Relaxed structures from a DFT study of Mo on Co's site at the basal ⟨a⟩ edge dislocation in Co (P63/mmc)

They can include metastable forms and reference structures, such as a clean host or a free molecule. Learned potentials proposed many of the starting structures, and made any amorphous part.

The defect in the dipole's cell (Co743Mo, net moment 1230.1 μB), relaxed in RPBE with the first 502 atoms held:
744
Lattice="39.1538 0 0 0.0682 24.4975 2.1788 0 0 8.7151" pbc="T T T"
Co 9.427 5.296 0.511
Co 12.111 5.293 0.528
Co 4.012 5.225 0.642
Co 6.728 5.303 0.561
Co 14.832 5.261 0.603
Co 19.924 0.987 0.742
Co 17.309 1.12 0.718
Co 4.181 1.202 0.7
Co 14.694 1.227 0.691
Co 6.795 1.272 0.68
Co 9.428 1.291 0.673
Co 12.07 1.279 0.676
Co 25.227 4.828 0.71
Co 27.77 4.785 0.712
Co 30.311 4.782 0.713
Co 32.853 4.818 0.712
Co 22.678 4.904 0.705
Co 35.397 4.888 0.71
Co 20.113 5.01 0.694
Co 37.952 4.985 0.704
Co 1.378 5.101 0.686
Co 17.511 5.135 0.667
Co 25.126 0.775 0.777
Co 22.529 0.862 0.76
Co 5.88 9.446 0.857
Co 10.704 9.447 0.927
Co 8.297 9.457 0.914
Co 13.114 9.45 0.887
Co 8.098 3.301 1.234
Co 10.758 3.294 1.22
Co 2.815 3.167 1.345
Co 16.056 3.208 1.316
Co 5.452 3.277 1.287
Co 13.414 3.287 1.257
Co 24.245 15.09 1.342
Co 23.881 2.838 1.432
Co 26.457 2.773 1.443
Co 21.295 2.939 1.408
Co 18.688 3.068 1.37
Co 26.546 6.84 1.409
Co 29.05 6.818 1.407
Co 31.555 6.834 1.409
Co 24.046 6.899 1.417
Co 34.058 6.886 1.416
Co 21.556 6.989 1.432
Co 36.555 6.968 1.428
Co 39.034 7.077 1.449
Co 26.615 10.937 1.364
Co 24.162 10.996 1.392
Co 21.711 11.099 1.433
Co 21.816 15.221 1.413
Co 19.091 7.109 1.463
Co 2.326 7.209 1.496
Co 16.668 7.256 1.538
Co 19.27 11.233 1.478
Co 2.159 11.333 1.507
Co 16.831 11.371 1.524
Co 19.377 15.364 1.459
Co 16.923 15.485 1.489
Co 7.018 15.61 1.521
Co 9.498 15.634 1.53
Co 11.977 15.621 1.527
Co 14.454 15.571 1.511
Co 4.726 7.351 1.606
Co 4.603 11.448 1.552
Co 7.053 11.51 1.598
Co 9.497 11.519 1.625
Co 11.937 11.513 1.614
Co 14.385 11.471 1.573
Co 7.105 7.394 1.748
Co 14.284 7.38 1.679
Co 9.499 7.357 1.81
Co 11.901 7.366 1.789
Co 8.084 5.301 2.708
Co 10.768 5.293 2.689
Co 13.466 5.29 2.739
Co 26.629 12.991 2.748
Co 24.3 17.139 2.715
Co 2.685 5.163 2.847
Co 16.184 5.202 2.819
Co 5.364 5.279 2.782
Co 24.104 8.946 2.848
Co 26.58 8.887 2.831
Co 29.059 8.865 2.824
Co 31.539 8.88 2.83
Co 34.017 8.931 2.846
Co 24.179 13.047 2.793
Co 21.736 13.16 2.842
Co 21.909 17.282 2.842
Co 23.828 0.813 2.948
Co 21.228 0.921 2.93
Co 18.617 1.054 2.909
Co 5.487 1.244 2.867
Co 16.001 1.18 2.883
Co 8.109 1.286 2.854
Co 10.75 1.288 2.852
Co 13.384 1.26 2.861
Co 26.499 4.802 2.89
Co 29.041 4.779 2.891
Co 31.582 4.795 2.891
Co 34.124 4.849 2.89
Co 23.953 4.862 2.887
Co 36.673 4.933 2.886
Co 0.084 5.042 2.875
Co 21.398 4.954 2.88
Co 18.818 5.07 2.862
Co 21.639 9.041 2.872
Co 36.488 9.019 2.867
Co 38.945 9.135 2.894
Co 19.189 9.169 2.905
Co 2.234 9.27 2.934
Co 19.297 13.301 2.887
Co 16.854 13.429 2.932
Co 19.474 17.422 2.902
Co 17 17.535 2.927
Co 14.507 17.618 2.94
Co 6.996 17.656 2.944
Co 9.501 17.681 2.947
Co 12.005 17.668 2.946
Co 17.234 21.588 2.938
Co 6.929 21.723 2.91
Co 12.077 21.736 2.91
Co 14.652 21.68 2.919
Co 9.502 21.751 2.907
Co 16.754 9.315 2.956
Co 4.665 9.403 2.997
Co 14.325 9.43 3.032
Co 4.591 13.5 2.958
Co 14.402 13.522 2.971
Co 7.047 13.562 2.987
Co 9.499 13.581 2.998
Co 11.949 13.57 2.994
Co 22.46 21.324 3.022
Co 19.834 21.465 2.972
Co 9.501 9.449 3.107
Co 7.091 9.462 3.068
Co 11.908 9.45 3.091
Co 6.774 3.299 3.437
Co 9.428 3.297 3.399
Co 12.088 3.293 3.412
Co 1.503 3.099 3.549
Co 17.375 3.14 3.523
Co 4.133 3.23 3.496
Co 14.736 3.26 3.465
Co 27.841 10.923 3.537
Co 25.169 2.801 3.617
Co 27.744 2.755 3.625
Co 22.59 2.884 3.6
Co 19.995 3.001 3.57
Co 27.798 6.824 3.586
Co 30.302 6.821 3.586
Co 22.799 6.94 3.602
Co 25.295 6.865 3.591
Co 32.807 6.855 3.591
Co 35.308 6.923 3.6
Co 20.319 7.046 3.622
Co 37.798 7.02 3.615
Co 1.109 7.141 3.646
Co 22.936 11.042 3.591
Co 25.389 10.961 3.555
Co 20.49 11.164 3.634
Co 23.031 15.149 3.56
Co 20.598 15.294 3.617
Co 15.861 19.616 3.647
Co 5.689 19.667 3.643
Co 8.231 19.712 3.642
Co 10.772 19.718 3.642
Co 13.314 19.685 3.644
Co 21.213 23.411 3.63
Co 18.601 23.545 3.607
Co 5.606 23.722 3.579
Co 13.402 23.739 3.573
Co 15.998 23.662 3.589
Co 8.2 23.768 3.565
Co 10.802 23.773 3.561
Co 17.873 7.18 3.671
Co 3.531 7.281 3.721
Co 18.051 11.304 3.68
Co 3.38 11.396 3.708
Co 15.61 11.429 3.727
Co 18.152 15.428 3.654
Co 15.69 15.533 3.68
Co 5.779 15.585 3.692
Co 8.258 15.627 3.706
Co 10.738 15.632 3.709
Co 13.216 15.601 3.699
Co 23.664 19.266 3.73
Co 21.01 19.397 3.677
Co 18.421 19.517 3.656
Co 23.829 23.294 3.657
Co 15.473 7.331 3.782
Co 5.828 11.487 3.755
Co 8.277 11.519 3.794
Co 10.717 11.517 3.803
Co 13.16 11.499 3.775
Co 5.916 7.396 3.861
Co 13.095 7.382 3.925
Co 8.299 7.373 3.97
Co 10.701 7.354 3.988
Co 6.728 5.302 4.919
Co 9.427 5.296 4.868
Co 12.111 5.294 4.886
Co 25.404 13.011 4.948
Co 14.694 1.227 5.049
Co 6.795 1.272 5.037
Co 9.428 1.291 5.031
Co 12.07 1.279 5.034
Co 1.378 5.101 5.043
Co 17.511 5.135 5.024
Co 4.011 5.226 4.999
Co 14.831 5.261 4.96
Co 25.342 8.911 5.017
Co 27.82 8.871 5.004
Co 30.299 8.868 5.004
Co 32.779 8.901 5.016
Co 22.87 8.989 5.038
Co 35.254 8.971 5.035
Co 22.956 13.097 4.997
Co 20.517 13.23 5.044
Co 23.109 17.205 4.966
Co 25.126 0.775 5.135
Co 22.529 0.862 5.118
Co 19.924 0.987 5.099
Co 17.309 1.12 5.075
Co 4.181 1.202 5.058
Co 25.227 4.828 5.067
Co 27.77 4.785 5.07
Co 30.311 4.782 5.07
Co 32.853 4.818 5.07
Co 22.678 4.904 5.063
Co 35.397 4.888 5.068
Co 20.113 5.01 5.052
Co 37.952 4.985 5.061
Co 20.412 9.102 5.065
Co 37.719 9.074 5.058
Co 1.014 9.201 5.09
Co 17.97 9.241 5.106
Co 3.45 9.34 5.14
Co 18.077 13.368 5.088
Co 15.628 13.481 5.131
Co 20.697 17.355 5.057
Co 18.241 17.482 5.096
Co 5.744 17.63 5.119
Co 13.257 17.647 5.123
Co 15.755 17.58 5.113
Co 8.248 17.673 5.125
Co 10.753 17.679 5.126
Co 18.531 21.53 5.132
Co 15.941 21.639 5.106
Co 5.642 21.695 5.093
Co 8.215 21.742 5.087
Co 10.789 21.749 5.087
Co 13.364 21.713 5.092
Co 5.88 9.446 5.214
Co 15.539 9.382 5.171
Co 13.114 9.45 5.245
Co 5.819 13.536 5.153
Co 8.274 13.576 5.174
Co 10.724 13.579 5.176
Co 13.175 13.552 5.164
Co 23.78 21.263 5.231
Co 21.144 21.395 5.174
Co 10.704 9.447 5.285
Co 8.297 9.457 5.272
Co 5.452 3.278 5.645
Co 8.099 3.301 5.591
Co 10.759 3.294 5.577
Co 13.414 3.287 5.615
Co 18.688 3.068 5.727
Co 2.815 3.167 5.703
Co 16.056 3.208 5.674
Co 26.615 10.937 5.722
Co 24.162 10.996 5.749
Co 24.245 15.089 5.7
Co 6.902 23.75 5.75
Co 9.5 23.775 5.739
Co 12.103 23.761 5.744
Co 23.881 2.838 5.789
Co 26.457 2.773 5.801
Co 21.295 2.939 5.766
Co 26.546 6.84 5.767
Co 29.05 6.818 5.765
Co 31.555 6.834 5.767
Co 24.046 6.899 5.774
Co 34.058 6.886 5.774
Co 21.556 6.989 5.789
Co 36.555 6.968 5.786
Co 19.091 7.109 5.82
Co 39.034 7.077 5.806
Co 21.711 11.099 5.791
Co 19.27 11.233 5.835
Co 21.816 15.221 5.771
Co 19.377 15.364 5.816
Co 16.923 15.485 5.847
Co 19.71 19.459 5.843
Co 17.138 19.57 5.829
Co 6.96 19.694 5.821
Co 9.501 19.72 5.82
Co 12.043 19.706 5.822
Co 14.587 19.655 5.824
Co 22.522 23.348 5.822
Co 25.137 23.254 5.847
Co 19.906 23.478 5.797
Co 17.298 23.608 5.777
Co 14.7 23.706 5.76
Co 2.326 7.209 5.854
Co 16.668 7.256 5.895
Co 2.159 11.333 5.865
Co 4.603 11.448 5.91
Co 16.831 11.371 5.882
Co 14.385 11.471 5.93
Co 7.018 15.61 5.879
Co 9.498 15.634 5.888
Co 11.977 15.621 5.884
Co 14.454 15.571 5.869
Co 22.325 19.331 5.877
Co 4.726 7.352 5.964
Co 14.284 7.38 6.036
Co 7.053 11.51 5.956
Co 9.497 11.519 5.982
Co 11.937 11.513 5.972
Co 7.105 7.393 6.106
Co 11.901 7.366 6.147
Co 9.498 7.357 6.167
Co 10.768 5.293 7.047
Co 5.364 5.28 7.14
Co 8.084 5.301 7.065
Co 13.467 5.29 7.097
Co 26.629 12.991 7.106
Co 24.3 17.137 7.073
Co 5.487 1.244 7.225
Co 16.001 1.18 7.24
Co 8.109 1.286 7.211
Co 10.75 1.288 7.21
Co 13.385 1.26 7.218
Co 26.499 4.802 7.247
Co 29.041 4.779 7.249
Co 31.582 4.795 7.249
Co 34.124 4.849 7.248
Co 23.953 4.862 7.244
Co 36.673 4.933 7.244
Co 0.084 5.042 7.233
Co 21.398 4.954 7.237
Co 18.818 5.07 7.22
Co 2.685 5.163 7.205
Co 16.184 5.202 7.176
Co 24.104 8.946 7.205
Co 26.58 8.887 7.188
Co 29.059 8.865 7.181
Co 31.539 8.88 7.188
Co 34.017 8.931 7.204
Co 21.639 9.041 7.229
Co 36.488 9.019 7.225
Co 24.179 13.047 7.151
Co 21.736 13.16 7.199
Co 19.297 13.3 7.245
Co 21.909 17.282 7.2
Co 23.828 0.813 7.305
Co 21.228 0.921 7.288
Co 18.617 1.054 7.266
Co 38.945 9.135 7.252
Co 19.189 9.169 7.262
Co 2.234 9.27 7.291
Co 16.754 9.314 7.314
Co 16.854 13.429 7.289
Co 4.591 13.5 7.315
Co 14.402 13.522 7.328
Co 7.047 13.562 7.345
Co 19.474 17.422 7.259
Co 17.001 17.535 7.285
Co 14.507 17.618 7.297
Co 6.996 17.656 7.302
Co 9.501 17.681 7.305
Co 12.005 17.668 7.304
Co 19.834 21.465 7.33
Co 17.234 21.588 7.296
Co 6.929 21.723 7.268
Co 12.077 21.736 7.267
Co 14.652 21.68 7.276
Co 9.502 21.751 7.265
Co 4.665 9.403 7.354
Co 14.325 9.43 7.389
Co 7.091 9.461 7.426
Co 11.908 9.45 7.449
Co 9.499 13.581 7.356
Co 11.949 13.57 7.351
Co 22.461 21.324 7.38
Co 9.501 9.449 7.464
Co 6.773 3.299 7.794
Co 9.428 3.296 7.756
Co 12.088 3.293 7.769
Co 14.736 3.26 7.823
Co 19.995 3.001 7.927
Co 1.503 3.099 7.906
Co 17.375 3.14 7.881
Co 4.133 3.23 7.853
Co 27.798 6.824 7.944
Co 30.302 6.821 7.944
Co 25.295 6.865 7.948
Co 32.807 6.855 7.948
Co 27.841 10.923 7.894
Co 22.936 11.042 7.948
Co 25.389 10.961 7.912
Co 23.031 15.149 7.917
Co 5.605 23.722 7.937
Co 13.402 23.739 7.93
Co 15.998 23.662 7.947
Co 8.2 23.768 7.922
Co 10.802 23.773 7.919
Co 25.169 2.801 7.975
Co 27.744 2.755 7.982
Co 22.59 2.884 7.958
Co 22.799 6.94 7.959
Co 35.308 6.923 7.958
Co 20.319 7.046 7.98
Co 37.798 7.02 7.973
Co 1.109 7.141 8.003
Co 17.873 7.18 8.028
Co 20.49 11.164 7.992
Co 18.051 11.304 8.037
Co 20.598 15.294 7.975
Co 18.152 15.428 8.011
Co 15.69 15.532 8.037
Co 5.779 15.585 8.049
Co 21.01 19.397 8.035
Co 18.421 19.517 8.013
Co 15.861 19.616 8.005
Co 5.689 19.667 8
Co 8.231 19.712 7.999
Co 10.772 19.718 8
Co 13.314 19.685 8.001
Co 23.829 23.294 8.014
Co 21.214 23.411 7.987
Co 18.601 23.545 7.965
Co 3.531 7.281 8.078
Co 15.473 7.33 8.139
Co 3.38 11.396 8.066
Co 15.61 11.429 8.085
Co 5.828 11.487 8.112
Co 13.16 11.5 8.132
Co 8.258 15.627 8.063
Co 10.738 15.632 8.067
Co 13.216 15.601 8.056
Co 23.664 19.265 8.088
Co 5.916 7.397 8.218
Co 8.276 11.519 8.152
Co 10.717 11.517 8.16
Co 8.298 7.372 8.327
Co 10.701 7.354 8.346
Co 13.095 7.382 8.282
Co 25.404 13.012 9.306
Co 23.109 17.205 9.323
Co 25.342 8.911 9.374
Co 27.82 8.871 9.362
Co 30.299 8.868 9.361
Co 32.779 8.901 9.373
Co 22.87 8.989 9.395
Co 35.254 8.971 9.392
Co 20.412 9.102 9.423
Co 37.719 9.074 9.416
Co 1.014 9.201 9.448
Co 22.956 13.097 9.354
Co 20.517 13.23 9.401
Co 18.077 13.368 9.446
Co 20.697 17.355 9.415
Co 5.642 21.695 9.45
Co 8.215 21.742 9.444
Co 10.789 21.749 9.444
Co 13.364 21.713 9.449
Co 17.97 9.241 9.464
Co 3.45 9.34 9.498
Co 15.539 9.382 9.529
Co 5.819 13.536 9.511
Co 15.628 13.481 9.489
Co 8.274 13.576 9.531
Co 10.724 13.579 9.534
Co 13.175 13.551 9.521
Co 18.241 17.482 9.453
Co 5.744 17.63 9.477
Co 13.257 17.647 9.48
Co 15.755 17.58 9.471
Co 8.248 17.673 9.482
Co 10.753 17.679 9.484
Co 21.144 21.395 9.532
Co 18.531 21.53 9.49
Co 15.941 21.639 9.463
Co 23.78 21.263 9.588
Co 17.298 23.608 10.134
Co 6.902 23.75 10.108
Co 14.7 23.706 10.117
Co 9.5 23.776 10.097
Co 12.103 23.761 10.102
Co 22.325 19.33 10.234
Co 19.71 19.459 10.2
Co 17.138 19.57 10.187
Co 6.96 19.694 10.178
Co 9.501 19.72 10.178
Co 12.043 19.706 10.179
Co 14.587 19.655 10.181
Co 22.522 23.348 10.18
Co 25.137 23.254 10.204
Co 19.906 23.478 10.154
Co 38.117 0.96 0.746
Co 1.57 1.087 0.725
Co 27.722 0.733 0.792
Co 30.323 0.731 0.792
Co 32.923 0.762 0.78
Co 35.516 0.84 0.764
Co 29.031 2.75 1.448
Co 31.605 2.766 1.446
Co 34.178 2.822 1.439
Co 36.756 2.914 1.421
Co 0.197 3.034 1.391
Co 29.065 10.918 1.356
Co 31.515 10.927 1.363
Co 33.972 10.977 1.387
Co 36.427 11.071 1.427
Co 36.334 15.193 1.407
Co 38.874 11.198 1.466
Co 38.774 15.332 1.454
Co 2.074 15.454 1.481
Co 4.541 15.549 1.503
Co 29.075 17.144 2.543
Co 26.678 17.123 2.585
Co 31.473 17.127 2.582
Co 29.07 12.981 2.728
Co 31.511 12.98 2.746
Co 33.841 17.047 2.695
Co 33.962 13.023 2.791
Co 36.41 13.131 2.835
Co 36.248 17.248 2.838
Co 36.815 0.898 2.936
Co 0.264 1.021 2.915
Co 2.875 1.148 2.892
Co 38.849 13.267 2.878
Co 2.139 13.396 2.918
Co 38.681 17.393 2.898
Co 2.001 17.507 2.921
Co 4.494 17.595 2.935
Co 1.778 21.56 2.938
Co 4.357 21.658 2.919
Co 26.423 0.748 2.964
Co 29.025 0.725 2.974
Co 31.624 0.745 2.969
Co 34.219 0.796 2.951
Co 35.734 21.327 3.007
Co 38.336 21.442 2.971
Co 25.1 21.223 3.081
Co 27.748 21.206 3.127
Co 30.402 21.211 3.127
Co 33.026 21.238 3.068
Co 27.87 15.05 3.433
Co 30.277 15.048 3.432
Co 30.289 10.919 3.536
Co 32.687 15.034 3.485
Co 25.458 15.054 3.483
Co 30.317 2.754 3.627
Co 32.892 2.79 3.623
Co 35.465 2.865 3.61
Co 38.052 2.972 3.586
Co 32.743 10.947 3.552
Co 35.201 11.02 3.585
Co 37.651 11.132 3.625
Co 35.124 15.116 3.554
Co 37.555 15.262 3.613
Co 0.845 15.397 3.646
Co 3.148 19.59 3.645
Co 36.962 23.394 3.641
Co 0.414 23.515 3.613
Co 3.014 23.634 3.595
Co 0.94 11.266 3.665
Co 3.306 15.506 3.672
Mo 34.487 19.258 3.72
Co 37.182 19.372 3.672
Co 0.594 19.488 3.652
Co 26.446 23.229 3.676
Co 29.081 23.214 3.683
Co 31.714 23.234 3.686
Co 34.34 23.265 3.665
Co 26.38 19.204 3.81
Co 29.067 19.206 3.849
Co 31.716 19.204 3.821
Co 27.875 17.138 4.733
Co 30.28 17.138 4.732
Co 25.489 17.11 4.82
Co 32.667 17.099 4.812
Co 27.85 12.983 4.913
Co 30.29 12.98 4.911
Co 32.736 12.994 4.947
Co 35.187 13.069 4.994
Co 37.63 13.196 5.035
Co 35.05 17.133 4.982
Co 27.723 0.732 5.149
Co 32.924 0.762 5.141
Co 35.514 0.84 5.123
Co 38.116 0.957 5.103
Co 1.57 1.086 5.082
Co 0.916 13.334 5.077
Co 3.364 13.452 5.117
Co 37.453 17.333 5.052
Co 0.76 17.452 5.09
Co 3.246 17.555 5.108
Co 0.479 21.5 5.131
Co 3.068 21.612 5.106
Co 30.325 0.728 5.151
Co 37.008 21.36 5.173
Co 26.422 21.207 5.286
Co 29.078 21.206 5.313
Co 31.746 21.201 5.288
Co 34.379 21.26 5.263
Co 26.666 15.046 5.633
Co 31.48 15.039 5.63
Co 29.074 15.052 5.605
Co 0.197 3.033 5.748
Co 29.065 10.919 5.714
Co 31.515 10.927 5.72
Co 33.972 10.978 5.745
Co 33.901 15.063 5.697
Co 29.031 2.749 5.805
Co 31.605 2.766 5.804
Co 34.178 2.824 5.796
Co 36.756 2.913 5.778
Co 36.427 11.072 5.784
Co 38.873 11.198 5.824
Co 36.344 15.18 5.77
Co 38.776 15.335 5.809
Co 2.074 15.455 5.839
Co 38.456 19.43 5.839
Co 1.87 19.542 5.826
Co 4.418 19.632 5.822
Co 35.654 23.329 5.829
Co 38.263 23.444 5.802
Co 1.714 23.575 5.782
Co 4.31 23.683 5.766
Co 4.541 15.549 5.861
Co 35.854 19.292 5.902
Co 27.762 23.215 5.859
Co 30.403 23.21 5.862
Co 33.027 23.249 5.853
Co 25.024 19.217 5.951
Co 27.733 19.205 6.015
Co 30.409 19.202 6.021
Co 33.095 19.199 5.99
Co 26.679 17.123 6.942
Co 29.077 17.145 6.901
Co 31.478 17.118 6.936
Co 29.07 12.981 7.086
Co 31.51 12.979 7.103
Co 33.964 13.026 7.149
Co 33.856 17.113 7.074
Co 2.876 1.148 7.249
Co 36.408 13.13 7.196
Co 38.849 13.267 7.235
Co 36.251 17.246 7.202
Co 26.423 0.748 7.322
Co 29.023 0.725 7.33
Co 31.624 0.741 7.326
Co 34.219 0.797 7.309
Co 36.815 0.896 7.293
Co 0.266 1.022 7.272
Co 2.139 13.396 7.276
Co 38.683 17.391 7.255
Co 2.002 17.506 7.279
Co 4.494 17.595 7.292
Co 38.333 21.437 7.326
Co 1.778 21.559 7.295
Co 4.357 21.658 7.276
Co 25.1 21.222 7.438
Co 35.707 21.295 7.392
Co 27.747 21.206 7.484
Co 30.406 21.204 7.484
Co 33.056 21.21 7.454
Co 30.278 15.048 7.79
Co 32.689 15.031 7.835
Co 25.458 15.054 7.841
Co 27.871 15.05 7.791
Co 38.051 2.972 7.944
Co 30.29 10.92 7.894
Co 32.743 10.947 7.909
Co 35.2 11.019 7.942
Co 35.12 15.124 7.912
Co 30.318 2.754 7.983
Co 32.891 2.79 7.98
Co 35.466 2.864 7.968
Co 37.651 11.133 7.983
Co 0.94 11.266 8.022
Co 37.555 15.261 7.971
Co 0.846 15.396 8.004
Co 3.306 15.506 8.029
Co 37.169 19.367 8.029
Co 0.592 19.488 8.01
Co 3.146 19.59 8.002
Co 26.447 23.229 8.034
Co 29.083 23.211 8.04
Co 31.72 23.222 8.037
Co 34.342 23.268 8.017
Co 36.958 23.385 7.992
Co 0.413 23.513 7.97
Co 3.013 23.633 7.952
Co 34.488 19.245 8.092
Co 26.385 19.205 8.168
Co 29.068 19.206 8.206
Co 31.74 19.193 8.176
Co 27.875 17.138 9.09
Co 30.279 17.139 9.088
Co 25.489 17.111 9.177
Co 32.665 17.08 9.168
Co 27.85 12.983 9.27
Co 30.288 12.979 9.268
Co 32.733 12.992 9.303
Co 35.045 17.188 9.327
Co 35.19 13.067 9.35
Co 37.63 13.198 9.395
Co 0.917 13.334 9.434
Co 37.459 17.326 9.413
Co 0.762 17.452 9.448
Co 3.364 13.452 9.475
Co 3.247 17.554 9.465
Co 37.032 21.374 9.527
Co 0.483 21.502 9.488
Co 3.07 21.613 9.463
Co 26.422 21.208 9.644
Co 31.728 21.197 9.643
Co 34.379 21.23 9.61
Co 29.075 21.208 9.669
Co 26.666 15.046 9.99
Co 31.482 15.037 9.991
Co 33.906 15.045 10.042
Co 29.074 15.052 9.962
Co 1.715 23.576 10.14
Co 4.31 23.683 10.123
Co 35.869 19.308 10.199
Co 38.461 19.431 10.196
Co 1.871 19.542 10.184
Co 4.419 19.632 10.18
Co 27.762 23.216 10.217
Co 30.405 23.212 10.22
Co 33.034 23.243 10.204
Co 35.647 23.327 10.179
Co 38.263 23.45 10.161
Co 25.024 19.219 10.308
Co 33.087 19.181 10.287
Co 27.732 19.206 10.374
Co 30.404 19.206 10.376
